Relaxed crystal structures

BiOSe (I4/mmm), relaxed in r2SCAN+rVV10:
{"group": "I4/mmm", "cell": {"a": 3.979, "c": 15.434}, "sites": [["Bi", "4e", 0, 0, 0.1688], ["O", "4d", 0, 0.5, 0.25], ["Se", "4e", 0, 0, 0.4241]]}

BiInO4 (Cmmm), relaxed in r2SCAN+rVV10:
{"group": "Cmmm", "cell": {"a": 6.772, "b": 7.016, "c": 3.344}, "sites": [["Bi", "2a", 0, 0, 0], ["In", "2c", 0.5, 0, 0.5], ["O", "4g", 0.3031, 0, 0], ["O", "4j", 0, 0.191, 0.5]]}

BiInO4 (P2/c), relaxed in r2SCAN+rVV10:
{"group": "P2/c", "cell": {"a": 4.939, "b": 5.844, "c": 5.374, "beta": 91.61}, "sites": [["Bi", "2e", 0, 0.1764, 0.25], ["In", "2f", 0.5, 0.6746, 0.25], ["O", "4g", 0.2288, 0.0973, 0.931], ["O", "4g", 0.2654, 0.3988, 0.4194]]}

BiInO4 (Cmmm), relaxed in HSEsol:
{"group": "Cmmm", "cell": {"a": 6.719, "b": 6.98, "c": 3.3}, "sites": [["Bi", "2a", 0, 0, 0], ["In", "2c", 0.5, 0, 0.5], ["O", "4g", 0.3016, 0, 0], ["O", "4j", 0, 0.1896, 0.5]]}

Bi4O4Se3 (Cm), relaxed in r2SCAN+rVV10:
{"group": "Cm", "cell": {"a": 13.168, "b": 3.912, "c": 8.332, "beta": 92.86}, "sites": [["Bi", "2a", 0, 0, 0], ["Bi", "2a", 0.0188, 0, 0.5121], ["Bi", "2a", 0.6871, 0, 0.252], ["Bi", "2a", 0.6938, 0, 0.7879], ["O", "2a", 0.5849, 0, 0.0101], ["O", "2a", 0.616, 0, 0.518], ["O", "2a", 0.0811, 0, 0.252], ["O", "2a", 0.0946, 0, 0.7726], ["Se", "2a", 0.3023, 0, 0.0399], ["Se", "2a", 0.3503, 0, 0.3894], ["Se", "2a", 0.362, 0, 0.6849]]}

Bi4O4Se3 (P4/mmm), relaxed in r2SCAN+rVV10:
{"group": "P4/mmm", "cell": {"a": 3.932, "c": 13.833}, "sites": [["Bi", "2g", 0, 0, 0.1899], ["Bi", "2h", 0.5, 0.5, 0.3709], ["O", "4i", 0, 0.5, 0.2812], ["Se", "2h", 0.5, 0.5, 0.0846], ["Se", "1b", 0, 0, 0.5]]}
